Relaxed surfaces of Hf (P63/mmc)

Miller indices refer to the conventional cell with roughly a = 3.2 Å, c = 5.0 Å. A slab's termination, or an adsorbate's site, needn't be the most stable one. Unless it was free, the lattice is the bulk crystal's, which may come from another functional.

A (0001) slab (Hf6), relaxed in r2SCAN:
6
Lattice="3.1982 0 0 -1.5991 2.7697 0 0 0 27.6182" pbc="T T F"
Hf 0 1.846 7.598
Hf 1.599 0.923 9.965
Hf 0 1.846 12.576
Hf 1.599 0.923 15.043
Hf 0 1.846 17.654
Hf 1.599 0.923 20.02

A (10-11) slab (Hf12), relaxed in r2SCAN:
12
Lattice="3.1982 0 0 1.5991 5.7573 0 0 0 27.5454" pbc="T T F"
Hf 3.198 2.432 7.593
Hf 1.599 5.017 7.993
Hf 1.599 1.139 9.904
Hf 3.198 3.78 10.317
Hf 1.599 5.519 12.362
Hf 1.599 2.421 12.755
Hf 3.198 4.191 14.79
Hf 3.198 1.094 15.183
Hf 1.599 2.832 17.229
Hf 3.198 5.473 17.641
Hf 3.198 1.595 19.553
Hf 1.599 4.18 19.953

A (21-31) slab (Hf30), relaxed in r2SCAN:
30
Lattice="5.9752 0 0 1.6957 7.2996 0 0 0 29.5214" pbc="T T F"
Hf 3.349 1.098 7.721
Hf 4.325 4.104 7.831
Hf 1.483 3.558 8.561
Hf 2.727 6.484 8.762
Hf 5.693 6.198 9.555
Hf 5.348 1.71 9.772
Hf 2.376 1.362 10.544
Hf 3.601 4.24 10.734
Hf 6.623 3.853 11.58
Hf 1.91 6.714 11.763
Hf 4.902 6.357 12.629
Hf 4.471 1.923 12.791
Hf 1.485 1.564 13.641
Hf 2.755 4.426 13.814
Hf 5.752 4.064 14.665
Hf 7.022 6.928 14.856
Hf 4.044 6.567 15.707
Hf 3.618 2.128 15.88
Hf 0.632 1.77 16.73
Hf 1.897 4.635 16.892
Hf 4.889 4.278 17.758
Hf 6.152 7.139 17.941
Hf 3.198 6.752 18.787
Hf 2.727 2.331 18.977
Hf 5.73 1.982 19.749
Hf 7.081 4.794 19.966
Hf 4.072 4.508 20.759
Hf 3.62 0.135 20.961
Hf 2.474 6.888 21.69
Hf 1.754 2.595 21.801

A (10-12) slab (Hf16), relaxed in r2SCAN:
16
Lattice="3.1982 0 0 0 7.494 0 0 0 28.6798" pbc="T T F"
Hf 1.599 7.464 7.678
Hf 1.599 3.182 8.181
Hf 0 5.565 9.394
Hf 0 1.193 9.919
Hf 1.599 3.536 11.252
Hf 1.599 6.647 11.86
Hf 0 1.518 13.085
Hf 0 4.592 13.722
Hf 1.599 6.959 14.957
Hf 1.599 2.539 15.595
Hf 0 4.903 16.82
Hf 0 0.52 17.428
Hf 1.599 2.863 18.761
Hf 1.599 5.985 19.286
Hf 0 0.874 20.499
Hf 0 4.087 21.002

A (21-32) slab (Hf30), relaxed in r2SCAN:
30
Lattice="5.9752 0 0 -2.5516 7.7381 0 0 0 28.8598" pbc="T T F"
Hf -0.34 1.94 7.712
Hf -0.609 7.641 7.984
Hf 2.477 6.918 8.552
Hf -1.36 4.626 8.888
Hf 1.529 3.951 9.404
Hf 3.575 1.673 9.783
Hf 0.588 1.048 10.399
Hf 0.209 6.514 10.688
Hf 3.2 5.81 11.328
Hf -0.602 3.636 11.682
Hf 2.365 2.917 12.333
Hf 4.494 0.656 12.667
Hf -1.04 7.713 13.288
Hf 1.099 5.467 13.642
Hf 4.077 4.812 14.28
Hf 0.219 2.54 14.58
Hf 3.197 1.885 15.218
Hf 2.784 7.378 15.572
Hf -0.198 6.696 16.192
Hf 1.93 4.435 16.527
Hf -1.078 3.716 17.177
Hf 1.095 1.542 17.532
Hf 4.087 0.838 18.172
Hf 3.708 6.304 18.46
Hf 0.721 5.68 19.076
Hf 2.767 3.401 19.456
Hf -0.319 2.727 19.972
Hf 1.818 0.434 20.308
Hf 2.353 7.449 20.876
Hf -1.339 5.412 21.148

A (20-23) slab (Hf30), relaxed in r2SCAN:
30
Lattice="3.1982 0 0 1.5991 13.0745 0 0 0 30.1473" pbc="T T F"
Hf 1.599 0.149 7.775
Hf 1.599 3.363 7.778
Hf 3.198 5.908 8.576
Hf 3.198 9.246 8.781
Hf 3.198 1.722 9.811
Hf 1.599 11.659 9.755
Hf 1.599 4.304 10.666
Hf 1.599 7.455 10.774
Hf 3.198 9.896 11.823
Hf 3.198 13.069 12.016
Hf 3.198 2.528 12.837
Hf 3.198 5.656 12.982
Hf 1.599 8.173 13.897
Hf 1.599 11.298 14.129
Hf 1.599 0.754 15.009
Hf 1.599 3.896 15.139
Hf 3.198 6.426 16.018
Hf 3.198 9.552 16.251
Hf 1.599 12.068 17.166
Hf 3.198 2.122 17.31
Hf 1.599 4.655 18.131
Hf 1.599 7.829 18.325
Hf 3.198 10.269 19.373
Hf 1.599 0.346 19.481
Hf 3.198 2.927 20.336
Hf 3.198 6.065 20.392
Hf 1.599 8.478 21.367
Hf 1.599 11.816 21.571
Hf 1.599 1.287 22.369
Hf 1.599 4.501 22.372

A (11-24) slab (Hf30), relaxed in r2SCAN:
30
Lattice="5.5394 0 0 0 8.1479 0 0 0 28.868" pbc="T T F"
Hf 0.887 1.062 7.619
Hf 4.653 5.136 7.619
Hf 1.83 3.904 8.617
Hf 3.71 7.978 8.617
Hf 4.661 2.661 9.411
Hf 0.879 6.735 9.411
Hf 1.844 1.376 10.433
Hf 3.695 5.45 10.433
Hf 4.636 0.138 11.482
Hf 0.904 4.212 11.482
Hf 3.697 2.968 12.443
Hf 1.842 7.041 12.443
Hf 0.939 1.703 13.458
Hf 4.6 5.777 13.458
Hf 3.687 0.45 14.434
Hf 1.853 4.524 14.434
Hf 4.6 3.272 15.41
Hf 0.939 7.346 15.41
Hf 1.842 2.007 16.425
Hf 3.697 6.081 16.425
Hf 4.636 0.762 17.386
Hf 0.904 4.836 17.386
Hf 3.695 3.598 18.435
Hf 1.844 7.672 18.435
Hf 0.879 2.313 19.457
Hf 4.661 6.387 19.457
Hf 3.71 1.071 20.251
Hf 1.83 5.145 20.251
Hf 4.653 3.912 21.249
Hf 0.887 7.986 21.249

A (11-20) slab (Hf20), relaxed in r2SCAN:
20
Lattice="5.0473 0 0 0 5.5394 0 0 0 29.3919" pbc="T T F"
Hf 1.262 1.711 7.641
Hf 3.785 3.829 7.641
Hf 3.785 0.886 9.126
Hf 1.262 4.654 9.126
Hf 1.262 1.84 10.695
Hf 3.785 3.7 10.695
Hf 3.785 0.926 12.288
Hf 1.262 4.613 12.288
Hf 1.262 1.841 13.891
Hf 3.785 3.698 13.891
Hf 3.785 0.929 15.501
Hf 1.262 4.611 15.501
Hf 1.262 1.844 17.104
Hf 3.785 3.696 17.104
Hf 3.785 0.93 18.697
Hf 1.262 4.609 18.697
Hf 1.262 1.884 20.266
Hf 3.785 3.655 20.266
Hf 3.785 1.059 21.751
Hf 1.262 4.481 21.751

A (20-25) slab (Hf30), relaxed in r2SCAN:
30
Lattice="3.1982 0 0 1.5991 17.1372 0 0 0 26.5564" pbc="T T F"
Hf 3.198 12.742 7.75
Hf 3.198 16.972 7.686
Hf 1.599 2.973 8.538
Hf 1.599 7.194 8.467
Hf 1.599 10.442 9.188
Hf 1.599 14.893 9.17
Hf 3.198 0.799 10.047
Hf 3.198 5.146 10.03
Hf 3.198 12.543 10.73
Hf 3.198 8.154 10.798
Hf 1.599 2.944 11.66
Hf 3.198 15.683 11.749
Hf 1.599 10.403 12.332
Hf 1.599 5.95 12.579
Hf 3.198 0.73 13.217
Hf 1.599 13.4 13.339
Hf 3.198 8.181 13.978
Hf 3.198 3.727 14.224
Hf 3.198 15.585 14.808
Hf 3.198 11.186 14.896
Hf 1.599 1.587 15.827
Hf 1.599 5.976 15.758
Hf 1.599 8.985 16.526
Hf 1.599 13.331 16.51
Hf 3.198 3.689 17.368
Hf 1.599 16.375 17.386
Hf 3.198 11.157 18.018
Hf 3.198 6.936 18.09
Hf 1.599 1.389 18.807
Hf 3.198 14.296 18.87

A (10-13) slab (Hf22), relaxed in r2SCAN:
22
Lattice="3.1982 0 0 1.5991 9.722 0 0 0 29.619" pbc="T T F"
Hf 3.198 0.442 7.639
Hf 3.198 4.661 7.891
Hf 3.198 7.777 8.904
Hf 1.599 2.459 9.23
Hf 1.599 5.369 10.309
Hf 3.198 0.013 10.612
Hf 3.198 3.019 11.854
Hf 3.198 7.471 12.039
Hf 1.599 0.644 13.265
Hf 1.599 5.107 13.479
Hf 1.599 7.993 14.687
Hf 3.198 2.741 14.932
Hf 3.198 5.627 16.14
Hf 1.599 0.369 16.354
Hf 1.599 3.264 17.58
Hf 1.599 7.715 17.765
Hf 3.198 1 19.007
Hf 3.198 5.366 19.31
Hf 3.198 8.276 20.389
Hf 1.599 2.957 20.714
Hf 1.599 6.073 21.728
Hf 3.198 0.571 21.98

A (21-34) slab (Hf30), relaxed in r2SCAN:
30
Lattice="7.494 0 0 3.3994 7.4049 0 0 0 26.8166" pbc="T T F"
Hf 1.736 0.376 7.689
Hf 4.789 0.611 8.17
Hf 7.282 2.606 8.452
Hf 2.87 2.862 8.869
Hf 5.247 5.058 9.18
Hf 8.268 5.246 9.695
Hf 10.628 7.308 9.867
Hf 2.858 0.178 10.464
Hf 5.273 2.245 10.701
Hf 8.358 2.504 11.251
Hf 3.245 4.56 11.51
Hf 6.292 4.853 12.059
Hf 8.667 6.868 12.346
Hf 4.232 7.201 12.872
Hf 3.221 1.77 13.128
Hf 6.282 2.104 13.689
Hf 8.671 4.078 13.945
Hf 4.235 4.41 14.471
Hf 6.611 6.426 14.757
Hf 9.657 6.718 15.307
Hf 1.145 1.369 15.565
Hf 4.23 1.628 16.116
Hf 6.645 3.696 16.353
Hf 2.275 3.971 16.95
Hf 4.635 6.033 17.122
Hf 7.655 6.221 17.636
Hf 6.633 1.012 17.948
Hf 2.221 1.268 18.365
Hf 4.714 3.263 18.647
Hf 7.767 3.497 19.128

A (11-23) slab (Hf26), relaxed in r2SCAN:
26
Lattice="5.5394 0 0 2.7697 6.9634 0 0 0 29.4884" pbc="T T F"
Hf 1.881 0.845 7.672
Hf 6.498 3.747 8.223
Hf 7.405 6.808 8.801
Hf 3.622 2.724 9.221
Hf 4.683 5.63 9.734
Hf 0.917 1.617 10.39
Hf 1.848 4.608 10.972
Hf 3.665 0.544 11.569
Hf 4.609 3.468 12.131
Hf 3.718 6.399 12.702
Hf 1.833 2.365 13.289
Hf 6.46 5.29 13.892
Hf 4.624 1.266 14.466
Hf 3.685 4.201 15.023
Hf 1.85 0.176 15.597
Hf 6.476 3.102 16.199
Hf 7.361 6.031 16.786
Hf 3.7 1.999 17.358
Hf 4.645 4.923 17.919
Hf 0.922 0.859 18.517
Hf 1.852 3.85 19.098
Hf 6.395 6.8 19.755
Hf 4.688 2.743 20.268
Hf 3.674 5.622 20.688
Hf 1.811 1.72 21.265
Hf 6.428 4.622 21.816

A (11-24) slab (Hf60), relaxed in r2SCAN:
60
Lattice="8.1479 0 0 0 11.0789 0 0 0 29.8585" pbc="T T F"
Hf 5.117 0.827 7.669
Hf 1.043 10.259 7.663
Hf 7.974 1.775 8.622
Hf 3.798 3.559 8.58
Hf 7.874 7.519 8.572
Hf 3.897 9.306 8.613
Hf 2.666 0.882 9.485
Hf 6.74 10.193 9.478
Hf 6.632 4.646 9.569
Hf 2.556 6.428 9.562
Hf 5.484 1.907 10.437
Hf 1.364 3.675 10.444
Hf 5.439 7.401 10.435
Hf 1.415 9.171 10.428
Hf 4.182 4.591 11.381
Hf 0.109 6.492 11.374
Hf 0.156 0.897 11.503
Hf 4.226 10.178 11.495
Hf 2.96 1.853 12.477
Hf 7.027 3.705 12.456
Hf 2.953 7.374 12.451
Hf 7.034 9.222 12.469
Hf 1.715 4.614 13.447
Hf 5.785 6.462 13.427
Hf 1.711 10.136 13.439
Hf 5.788 0.941 13.455
Hf 4.532 3.704 14.426
Hf 0.45 7.373 14.424
Hf 4.523 9.237 14.445
Hf 0.455 1.842 14.45
Hf 3.269 0.936 15.435
Hf 7.335 4.605 15.433
Hf 3.264 6.467 15.408
Hf 7.344 10.151 15.414
Hf 6.082 1.848 16.431
Hf 2.004 3.695 16.412
Hf 6.078 7.368 16.404
Hf 2.008 9.252 16.42
Hf 0.766 0.935 17.407
Hf 4.84 4.604 17.402
Hf 0.758 6.456 17.381
Hf 4.833 10.166 17.389
Hf 3.563 7.412 18.356
Hf 7.641 9.21 18.364
Hf 3.61 1.818 18.485
Hf 7.685 3.718 18.478
Hf 6.428 0.908 19.423
Hf 2.355 4.635 19.415
Hf 6.383 6.402 19.421
Hf 2.303 10.217 19.43
Hf 1.163 1.881 20.297
Hf 5.235 3.663 20.289
Hf 1.053 7.427 20.373
Hf 5.127 9.195 20.38
Hf 3.893 6.534 21.237
Hf 7.97 10.082 21.245
Hf 3.992 0.791 21.286
Hf 8.069 4.75 21.278
Hf 6.749 7.482 22.189
Hf 2.676 9.129 22.196

A (11-23) slab (Hf52), relaxed in r2SCAN:
52
Lattice="5.5394 0 0 0 13.9268 0 0 0 30.0679" pbc="T T F"
Hf 1.87 0.806 7.687
Hf 0.956 3.687 8.238
Hf 3.627 10.8 8.216
Hf 1.854 6.736 8.792
Hf 4.62 13.731 8.819
Hf 3.616 2.708 9.24
Hf 0.924 9.757 9.343
Hf 4.706 5.635 9.753
Hf 1.894 12.617 9.789
Hf 3.635 8.576 10.312
Hf 0.923 1.613 10.411
Hf 1.841 4.621 10.959
Hf 4.632 11.486 10.961
Hf 0.906 7.558 11.525
Hf 3.676 0.53 11.602
Hf 4.6 3.463 12.129
Hf 1.872 10.446 12.146
Hf 3.729 6.382 12.665
Hf 0.924 13.382 12.748
Hf 1.832 2.368 13.306
Hf 4.591 9.324 13.275
Hf 0.927 5.285 13.864
Hf 3.702 12.266 13.895
Hf 1.852 8.213 14.449
Hf 4.617 1.273 14.48
Hf 3.688 4.199 15.034
Hf 0.914 11.162 15.034
Hf 1.852 0.185 15.619
Hf 4.617 7.125 15.588
Hf 0.927 3.113 16.204
Hf 3.702 10.058 16.172
Hf 1.832 6.03 16.762
Hf 4.591 13 16.793
Hf 0.924 8.942 17.32
Hf 3.729 2.016 17.403
Hf 4.6 4.935 17.939
Hf 1.872 11.879 17.922
Hf 0.906 0.84 18.543
Hf 3.676 7.868 18.466
Hf 1.841 3.777 19.109
Hf 4.632 10.838 19.107
Hf 0.923 6.784 19.657
Hf 3.635 13.748 19.756
Hf 4.706 2.763 20.315
Hf 1.894 9.707 20.279
Hf 0.924 12.567 20.725
Hf 3.616 5.69 20.828
Hf 4.62 8.593 21.249
Hf 1.854 1.662 21.276
Hf 0.956 4.711 21.83
Hf 3.627 11.524 21.852
Hf 1.87 7.592 22.381

A (21-34) slab (Hf30), relaxed in r2SCAN:
30
Lattice="7.494 0 0 3.3994 7.4049 0 0 0 26.5481" pbc="T T F"
Hf 4.814 6.163 7.681
Hf 3.767 0.735 7.957
Hf 6.93 1.034 8.477
Hf 1.864 3.057 8.632
Hf 4.911 3.392 9.122
Hf 7.245 5.509 9.356
Hf 2.841 5.665 9.895
Hf 1.792 0.342 10.212
Hf 4.95 0.659 10.714
Hf 7.348 2.711 10.959
Hf 2.902 2.969 11.52
Hf 5.259 4.993 11.796
Hf 8.312 5.314 12.33
Hf 10.719 7.288 12.631
Hf 2.868 0.205 13.137
Hf 5.282 2.23 13.411
Hf 8.325 2.552 13.917
Hf 3.238 4.526 14.218
Hf 6.291 4.847 14.753
Hf 8.649 6.871 15.028
Hf 4.203 7.129 15.589
Hf 3.201 1.776 15.834
Hf 6.359 2.093 16.336
Hf 8.709 4.175 16.653
Hf 4.305 4.331 17.192
Hf 6.64 6.449 17.426
Hf 9.686 6.783 17.916
Hf 1.221 1.401 18.071
Hf 4.384 1.7 18.591
Hf 6.736 3.677 18.867

A (11-25) slab (Hf60), relaxed in r2SCAN:
60
Lattice="5.5394 0 0 0 18.9106 0 0 0 27.8041" pbc="T T F"
Hf 1.855 0.689 7.707
Hf 3.661 4.658 8.039
Hf 0.917 14.177 8.118
Hf 1.883 8.732 8.452
Hf 4.609 18.288 8.465
Hf 0.942 3.364 8.934
Hf 3.682 12.847 8.853
Hf 4.609 7.382 9.315
Hf 1.817 16.936 9.267
Hf 3.652 2.033 9.618
Hf 0.948 11.517 9.654
Hf 1.892 6.093 9.972
Hf 4.632 15.5 10.005
Hf 3.671 10.104 10.395
Hf 0.911 0.682 10.494
Hf 4.598 4.708 10.872
Hf 1.884 14.171 10.899
Hf 0.908 8.75 11.272
Hf 3.692 18.143 11.328
Hf 4.632 12.757 11.715
Hf 1.846 3.382 11.832
Hf 3.676 7.421 12.202
Hf 0.92 16.896 12.233
Hf 1.859 11.487 12.619
Hf 4.6 2.019 12.657
Hf 0.919 6.09 13.023
Hf 3.725 15.526 13.094
Hf 1.836 0.675 13.514
Hf 4.604 10.134 13.483
Hf 3.736 4.715 13.902
Hf 0.92 14.17 13.902
Hf 1.836 8.755 14.29
Hf 4.604 18.206 14.321
Hf 3.725 12.815 14.71
Hf 0.919 3.34 14.781
Hf 4.6 7.411 15.147
Hf 1.859 16.854 15.185
Hf 3.676 2.009 15.602
Hf 0.92 11.445 15.571
Hf 1.846 6.048 15.972
Hf 4.632 15.584 16.089
Hf 0.908 0.68 16.533
Hf 3.692 10.197 16.476
Hf 4.598 4.722 16.932
Hf 1.884 14.17 16.905
Hf 0.911 8.748 17.31
Hf 3.671 18.236 17.409
Hf 1.892 3.337 17.832
Hf 4.632 12.841 17.8
Hf 0.948 16.824 18.15
Hf 3.652 7.397 18.186
Hf 4.609 2.048 18.489
Hf 1.817 11.404 18.537
Hf 0.942 6.066 18.87
Hf 3.682 15.494 18.951
Hf 4.609 10.052 19.339
Hf 1.883 0.698 19.352
Hf 0.917 14.164 19.686
Hf 3.661 4.771 19.765
Hf 1.855 8.741 20.097
